Relaxed point defects in Sc5Sb3Zn (P63/mcm)

Each is one defect in a periodic cell, named by the atoms that it adds and removes. Nearby atoms may have rearranged, and its site needn't be the most stable one. Unless it was free, the lattice is the bulk crystal's, which may come from another functional.

One Sc vacancy (Sb18Sc29Zn6, net moment 12.5 μB), relaxed in r2SCAN+rVV10:
53
Lattice="8.6083 0 -5.9498 -4.3042 7.455 -5.9498 4.3042 7.455 5.9498" pbc="T T T"
Zn 4.31 7.459 -8.925
Sb 6.951 12.065 -7.453
Sb 6.941 2.841 -7.436
Sc 5.459 5.466 -7.429
Sb -1.007 7.454 -7.434
Sc 2.02 7.452 -7.435
Sc 5.456 9.449 -7.447
Sc 0 4.97 -5.915
Zn 4.315 7.449 -5.95
Sc 0.005 9.937 -5.95
Sc 7.463 1.994 -4.471
Sb 5.931 4.591 -4.464
Sc 3.153 5.461 -4.452
Sc 6.604 7.45 -4.471
Sc -2.001 7.456 -4.452
Sb 9.619 7.478 -4.464
Sc 3.165 9.434 -4.465
Sb 5.953 10.311 -4.466
Sb 1.649 12.054 -4.466
Sc 7.464 12.934 -4.465
Sb 1.636 2.858 -4.446
Sb 1.012 7.443 -4.446
Sc 8.608 4.97 -3.116
Sc 4.304 2.491 -2.975
Zn 4.304 7.448 -2.975
Sc -0.005 9.937 -2.975
Sc 8.613 9.937 -2.975
Sc 4.304 12.425 -2.975
Sc 0 4.97 -2.834
Sc 1.145 1.994 -1.479
Sb 6.973 2.858 -1.503
Sb 2.677 4.591 -1.486
Sc 5.455 5.461 -1.498
Sc 2.005 7.45 -1.479
Sb 7.597 7.443 -1.503
Sb -1.01 7.478 -1.486
Sc 10.61 7.456 -1.498
Sc 5.444 9.434 -1.485
Sb 2.656 10.311 -1.484
Sb 6.959 12.054 -1.484
Sc 1.144 12.934 -1.485
Zn 0 0.013 0
Sc 8.608 4.97 -0.034
Zn 4.293 7.449 0
Sc 0 9.946 0
Sc 8.603 9.937 0
Sb 1.667 2.841 1.486
Sc 3.15 5.466 1.479
Sc 6.588 7.452 1.485
Sb 9.615 7.454 1.484
Sc 3.152 9.449 1.498
Sb 1.657 12.065 1.503
Zn 4.298 7.459 2.975

One Zn vacancy (Sb18Sc30Zn5, net moment 14.2 μB), relaxed in r2SCAN+rVV10:
53
Lattice="8.6083 0 -5.9498 -4.3042 7.455 -5.9498 4.3042 7.455 5.9498" pbc="T T T"
Zn 4.304 7.455 -8.791
Sb 6.966 2.845 -7.443
Sc 5.467 5.44 -7.417
Sb -1.019 7.455 -7.443
Sc 1.978 7.455 -7.417
Sc 5.467 9.47 -7.417
Sb 6.966 12.065 -7.443
Zn 4.304 7.455 -5.968
Sc 4.31 2.481 -5.95
Sc -0.006 4.974 -5.95
Sc 7.512 1.898 -4.495
Sb 1.642 2.845 -4.463
Sb 5.968 4.573 -4.459
Sc -2.112 7.455 -4.495
Sb 0.976 7.455 -4.459
Sb 9.628 7.455 -4.463
Sb 5.968 10.337 -4.459
Sb 1.642 12.066 -4.463
Sc 7.512 13.012 -4.495
Sc 3.159 5.471 -4.447
Sc 6.595 7.455 -4.447
Sc 3.159 9.439 -4.447
Sc 4.304 2.483 -2.975
Sc -0.001 4.969 -2.975
Sc 8.61 4.969 -2.975
Zn 4.304 7.455 -2.975
Sc -0.001 9.941 -2.975
Sc 8.61 9.941 -2.975
Sc 4.304 12.427 -2.975
Sc 1.096 1.898 -1.455
Sb 6.966 2.845 -1.486
Sb 2.64 4.573 -1.491
Sc 5.45 5.471 -1.503
Sb -1.02 7.455 -1.486
Sc 2.013 7.455 -1.503
Sb 7.632 7.455 -1.491
Sc 10.721 7.455 -1.455
Sc 5.45 9.439 -1.503
Sb 2.64 10.337 -1.491
Sb 6.966 12.066 -1.486
Sc 1.096 13.012 -1.455
Sc 4.298 2.481 0
Sc 0 4.963 0
Sc 8.614 4.974 0
Zn 4.304 7.455 0.018
Sc 0 9.947 0
Sb 1.642 2.845 1.493
Sc 3.141 5.44 1.467
Sc 6.631 7.455 1.467
Sb 9.628 7.455 1.493
Sc 3.141 9.47 1.467
Sb 1.642 12.065 1.493
Zn 4.304 7.455 2.842

One Sb vacancy (Sb17Sc30Zn6, net moment 15.7 μB), relaxed in r2SCAN+rVV10:
53
Lattice="8.6083 0 -5.9498 -4.3042 7.455 -5.9498 4.3042 7.455 5.9498" pbc="T T T"
Zn 4.383 7.455 -9.034
Sc 2.057 7.455 -7.56
Sb 6.944 2.855 -7.436
Sc 5.446 5.508 -7.435
Sb -0.929 7.455 -7.357
Sc 5.446 9.402 -7.435
Sb 6.944 12.055 -7.436
Sc 4.285 2.501 -5.957
Sc 8.59 4.962 -5.943
Zn -4.245 7.455 -5.894
Zn 4.204 7.455 -5.909
Sc 8.59 9.948 -5.943
Sc 7.432 1.997 -4.475
Sb 1.63 2.822 -4.469
Sb 5.905 4.628 -4.47
Sc 3.038 5.494 -4.472
Sc -1.838 7.455 -4.474
Sc 6.576 7.455 -4.493
Sc 3.038 9.416 -4.472
Sb 5.905 10.282 -4.47
Sb 1.63 12.088 -4.469
Sc 7.432 12.913 -4.475
Sb 9.581 7.455 -4.437
Sc 4.287 2.5 -2.985
Sc -0.005 4.923 -2.966
Sc 8.589 4.958 -2.982
Zn 4.197 7.455 -3.018
Sc -0.005 9.987 -2.966
Sc 8.589 9.952 -2.982
Sc 4.287 12.41 -2.985
Sb -0.939 7.455 -1.584
Sc 1.152 1.969 -1.494
Sb 6.943 2.851 -1.504
Sb 2.636 4.611 -1.487
Sc 5.446 5.494 -1.498
Sb 7.609 7.455 -1.49
Sc 10.643 7.455 -1.477
Sc 5.446 9.416 -1.498
Sb 2.636 10.299 -1.487
Sb 6.943 12.059 -1.504
Sc 1.152 12.941 -1.494
Sc 2.014 7.455 -1.394
Sc 4.301 2.529 -0.019
Sc 8.59 4.954 -0.008
Zn 4.328 7.455 0.038
Sc 4.301 12.381 -0.019
Sb 1.639 2.832 1.485
Sc 3.121 5.479 1.492
Sc 6.626 7.455 1.519
Sb 9.608 7.455 1.457
Sc 3.121 9.431 1.492
Sb 1.639 12.078 1.485
Zn 4.311 7.455 2.963
